Relaxed structures: Pm-3m Ca3SnO(110) on R-3c AlF3(10-14)

1 cell of Ca3SnO(110) on 1 of AlF3(10-14), with [001] along [1-210]; the film is strained by +1.8% and −0.3% in the plane and −0.1% along its normal. The learned potential PET-MAD placed the film on the substrate, for up to three pairs of terminations. DFT then relaxed up to 6 Å on each side of the interface, with the rest of the substrate held and the rest of the film rigid, and the same atoms of each slab alone.

The interface (16 Al, 21 Ca, 48 F, 7 O and 7 Sn atoms), relaxed in r2SCAN+rVV10:
99
Lattice="4.7951 0 0 0 6.9255 0 0 0 57.6" pbc="T T F"
F 1.64 1.26 6.917
F 3.118 4.708 6.896
Al 2.352 1.037 8.386
Al 2.439 4.495 8.382
F 2.897 2.756 8.486
F 1.907 6.22 8.484
F 3.873 0.62 9.245
F 0.923 4.078 9.245
F 3.395 4.795 9.845
F 1.403 1.332 9.854
Al 4.773 0.869 10.812
F 4.292 2.608 10.833
Al 0.021 4.331 10.81
F 0.5 6.071 10.832
F 3.322 0.449 11.777
F 1.47 3.911 11.779
F 0.932 1.129 12.329
F 3.861 4.591 12.327
Al 2.398 0.713 13.306
F 2.882 2.445 13.306
Al 2.398 4.176 13.306
F 1.913 5.907 13.306
F 3.839 0.306 14.301
F 0.957 3.769 14.301
F 1.441 0.977 14.805
F 3.354 4.44 14.805
Al 0 0.571 15.8
F 4.311 2.302 15.8
Al 0 4.033 15.8
F 0.484 5.765 15.8
F 3.354 0.164 16.796
F 1.441 3.627 16.796
F 0.957 0.835 17.3
F 3.839 4.298 17.3
Al 2.398 0.428 18.295
F 2.882 2.159 18.295
Al 2.398 3.891 18.295
F 1.913 5.622 18.295
F 3.839 0.021 19.29
F 0.957 3.484 19.29
F 1.441 0.692 19.794
F 3.354 4.155 19.794
Al 0 0.285 20.789
F 4.311 2.017 20.789
Al 0 3.748 20.789
F 0.484 5.479 20.789
F 3.31 6.801 21.717
F 1.445 3.338 21.796
F 0.919 0.553 22.312
F 3.823 4.009 22.299
Al 2.395 0.128 23.218
F 2.9 1.842 23.297
F 1.895 5.336 23.28
Al 2.399 3.59 23.35
F 3.883 6.504 24.103
F 0.928 3.204 24.262
F 1.546 0.379 24.808
F 3.408 3.875 24.873
Al 0.002 6.814 25.523
F 4.335 1.568 25.637
F 0.749 5.234 25.798
Al 0.053 3.26 25.979
F 1.667 2.876 26.506
F 3.733 6.467 26.836
Ca 2.178 4.798 27.645
Sn 4.438 3.338 28.983
O 1.936 6.595 29.118
Ca 4.373 6.826 29.079
Ca 1.983 1.616 30.479
Ca 1.957 5.095 30.812
Ca 4.365 3.246 32.36
O 1.969 3.284 32.374
Sn 4.36 6.78 32.391
Ca 1.964 1.552 34.061
Ca 1.964 5.014 34.061
Sn 4.362 3.283 35.76
O 1.964 6.746 35.76
Ca 4.362 6.746 35.76
Ca 1.964 1.552 37.459
Ca 1.964 5.014 37.459
O 1.964 3.283 39.157
Ca 4.362 3.283 39.157
Sn 4.362 6.746 39.157
Ca 1.964 1.552 40.856
Ca 1.964 5.014 40.856
Sn 4.362 3.283 42.555
O 1.964 6.746 42.555
Ca 4.362 6.746 42.555
Ca 1.964 1.552 44.254
Ca 1.964 5.014 44.254
Ca 4.361 3.243 45.936
O 1.961 3.282 45.902
Sn 4.359 6.793 45.922
Ca 1.963 5.085 47.497
Ca 1.965 1.628 47.843
Sn 4.359 3.335 49.269
O 1.957 6.511 49.327
Ca 4.359 6.814 49.361
Ca 1.96 4.652 50.672

The strained slab of Pm-3m Ca3SnO(110) alone (21 Ca, 7 O and 7 Sn atoms), relaxed in r2SCAN+rVV10:
35
Lattice="4.7951 0 0 0 6.9255 0 0 0 38.4" pbc="T T F"
Ca 1.92 4.706 7.697
O 1.921 6.55 9.047
Ca 4.317 6.855 9.029
Sn 4.318 3.381 9.081
Ca 1.921 1.661 10.523
Ca 1.921 5.135 10.858
O 1.922 3.341 12.442
Ca 4.32 3.302 12.428
Sn 4.319 6.848 12.402
Ca 1.923 1.606 14.104
Ca 1.923 5.069 14.104
Sn 4.32 3.338 15.803
O 1.923 6.8 15.803
Ca 4.32 6.8 15.803
Ca 1.923 1.606 17.502
Ca 1.923 5.069 17.502
O 1.923 3.338 19.201
Ca 4.32 3.338 19.201
Sn 4.32 6.8 19.201
Ca 1.923 1.606 20.899
Ca 1.923 5.069 20.899
Sn 4.32 3.338 22.598
O 1.923 6.8 22.598
Ca 4.32 6.8 22.598
Ca 1.923 1.606 24.297
Ca 1.923 5.069 24.297
O 1.92 3.336 25.945
Ca 4.319 3.297 25.98
Sn 4.318 6.847 25.965
Ca 1.922 5.14 27.54
Ca 1.924 1.683 27.886
Sn 4.318 3.39 29.312
O 1.916 6.565 29.37
Ca 4.318 6.868 29.404
Ca 1.919 4.707 30.715

The interface (16 Al, 21 Ca, 48 F, 7 O and 7 Sn atoms), relaxed in r2SCAN+rVV10:
99
Lattice="4.7951 0 0 0 6.9255 0 0 0 60.48" pbc="T T F"
F 2.833 4.646 7.933
F 1.793 1.227 7.997
Al 2.382 1.037 9.519
Al 2.395 4.486 9.505
F 2.906 2.761 9.638
F 1.914 6.227 9.64
F 3.902 0.613 10.369
F 0.894 4.066 10.368
F 1.41 1.341 10.977
F 3.388 4.793 10.952
Al 4.784 0.867 11.939
Al 0.008 4.33 11.932
F 4.294 2.601 11.969
F 0.505 6.068 11.955
F 3.328 0.432 12.902
F 1.461 3.917 12.91
F 3.844 4.591 13.44
F 0.937 1.127 13.452
Al 2.398 0.713 14.43
F 2.882 2.445 14.43
Al 2.398 4.176 14.43
F 1.913 5.907 14.43
F 3.839 0.306 15.425
F 0.957 3.769 15.425
F 1.441 0.977 15.929
F 3.354 4.44 15.929
Al 0 0.571 16.924
F 4.311 2.302 16.924
Al 0 4.033 16.924
F 0.484 5.765 16.924
F 3.354 0.164 17.919
F 1.441 3.627 17.919
F 0.957 0.835 18.423
F 3.839 4.298 18.423
Al 2.398 0.428 19.418
F 2.882 2.159 19.418
Al 2.398 3.891 19.418
F 1.913 5.622 19.418
F 3.839 0.021 20.414
F 0.957 3.484 20.414
F 1.441 0.692 20.918
F 3.354 4.155 20.918
Al 0 0.285 21.913
F 4.311 2.017 21.913
Al 0 3.748 21.913
F 0.484 5.479 21.913
F 1.451 3.326 22.877
F 3.338 6.808 22.879
F 1 0.538 23.405
F 3.863 4.001 23.437
Al 2.445 0.132 24.446
F 2.9 1.892 24.409
Al 2.375 3.599 24.361
F 1.918 5.323 24.387
F 3.981 6.702 25.295
F 0.932 3.128 25.372
F 3.228 3.869 25.941
F 1.499 0.372 25.97
Al 4.69 3.452 26.762
F 0.674 5.064 26.832
F 4.401 1.719 26.938
Al 0.028 6.849 27.015
F 3.271 6.223 27.471
F 4.278 3.65 28.417
Ca 2.575 5.282 29.27
Sn 0.203 6.87 30.431
Ca 0.128 3.279 30.606
O 2.497 3.536 30.737
Ca 2.547 1.608 32.05
Ca 2.537 5.052 32.398
Ca 0.164 0.004 33.926
O 2.565 6.886 33.936
Sn 0.153 3.397 33.962
Ca 2.568 1.701 35.634
Ca 2.568 5.163 35.634
Ca 0.171 3.432 37.333
O 2.568 3.432 37.333
Sn 0.171 6.895 37.333
Ca 2.568 1.701 39.032
Ca 2.568 5.163 39.032
Sn 0.171 3.432 40.73
Ca 0.171 6.895 40.73
O 2.568 6.895 40.73
Ca 2.568 1.701 42.429
Ca 2.568 5.163 42.429
Ca 0.171 3.432 44.128
O 2.568 3.432 44.128
Sn 0.171 6.895 44.128
Ca 2.568 1.701 45.827
Ca 2.568 5.163 45.827
Ca 0.17 0.01 47.51
Sn 0.168 3.385 47.495
O 2.565 6.896 47.475
Ca 2.568 5.093 49.07
Ca 2.569 1.624 49.416
Sn 0.169 6.843 50.842
Ca 0.169 3.364 50.934
O 2.561 3.667 50.9
Ca 2.564 5.526 52.245

The interface (16 Al, 21 Ca, 48 F, 7 O and 7 Sn atoms), relaxed in r2SCAN+rVV10:
99
Lattice="4.7951 0 0 0 6.9255 0 0 0 60.48" pbc="T T F"
F 2.071 1.108 7.894
F 3.202 4.782 8.131
Al 2.38 1 9.505
F 2.834 2.754 9.625
Al 2.411 4.502 9.562
F 1.82 6.205 9.645
F 3.875 0.606 10.4
F 0.88 4.073 10.399
F 1.381 1.327 10.952
F 3.361 4.785 11.031
Al 4.777 0.862 11.964
F 4.283 2.594 11.983
Al 0.012 4.321 11.975
F 0.49 6.06 11.997
F 3.314 0.455 12.932
F 1.481 3.909 12.933
F 0.957 1.135 13.462
F 3.853 4.587 13.488
Al 2.398 0.713 14.468
F 2.882 2.445 14.468
Al 2.398 4.176 14.468
F 1.913 5.907 14.468
F 3.839 0.306 15.463
F 0.957 3.769 15.463
F 1.441 0.977 15.967
F 3.354 4.44 15.967
Al 0 0.571 16.962
F 4.311 2.302 16.962
Al 0 4.033 16.962
F 0.484 5.765 16.962
F 3.354 0.164 17.958
F 1.441 3.627 17.958
F 0.957 0.835 18.462
F 3.839 4.298 18.462
Al 2.398 0.428 19.457
F 2.882 2.159 19.457
Al 2.398 3.891 19.457
F 1.913 5.622 19.457
F 3.839 0.021 20.452
F 0.957 3.484 20.452
F 1.441 0.692 20.956
F 3.354 4.155 20.956
Al 0 0.285 21.951
F 4.311 2.017 21.951
Al 0 3.748 21.951
F 0.484 5.479 21.951
F 1.451 3.348 22.926
F 3.343 6.791 22.916
F 0.936 0.541 23.475
F 3.808 4.01 23.451
Al 2.42 0.132 24.401
F 2.878 1.855 24.43
Al 2.358 3.593 24.485
F 1.899 5.35 24.456
F 0.827 3.231 25.337
F 3.863 6.582 25.41
F 1.558 0.402 25.978
F 3.302 3.839 26.008
Al 0.1 6.911 26.802
F 4.118 1.598 26.869
F 0.392 5.177 26.963
Al 4.77 3.382 27.051
F 1.527 2.756 27.508
F 0.517 0.187 28.456
Ca 2.222 1.812 29.308
Sn 4.592 3.398 30.479
Ca 4.667 6.736 30.649
O 2.3 0.067 30.778
Ca 2.249 5.064 32.092
Ca 2.26 1.583 32.441
O 2.232 3.417 33.98
Ca 4.633 3.461 33.969
Sn 4.644 6.854 34.005
Ca 2.23 1.696 35.676
Ca 2.23 5.158 35.676
Sn 4.628 3.427 37.375
O 2.23 6.89 37.375
Ca 4.628 6.89 37.375
Ca 2.23 1.696 39.074
Ca 2.23 5.158 39.074
O 2.23 3.427 40.773
Ca 4.628 3.427 40.773
Sn 4.628 6.89 40.773
Ca 2.23 1.696 42.472
Ca 2.23 5.158 42.472
Sn 4.628 3.427 44.17
O 2.23 6.89 44.17
Ca 4.628 6.89 44.17
Ca 2.23 1.696 45.869
Ca 2.23 5.158 45.869
O 2.227 3.428 47.517
Sn 4.625 6.843 47.537
Ca 4.627 3.467 47.552
Ca 2.229 1.625 49.113
Ca 2.231 5.082 49.458
O 2.223 0.199 50.942
Sn 4.625 3.375 50.884
Ca 4.626 6.822 50.976
Ca 2.226 2.058 52.288
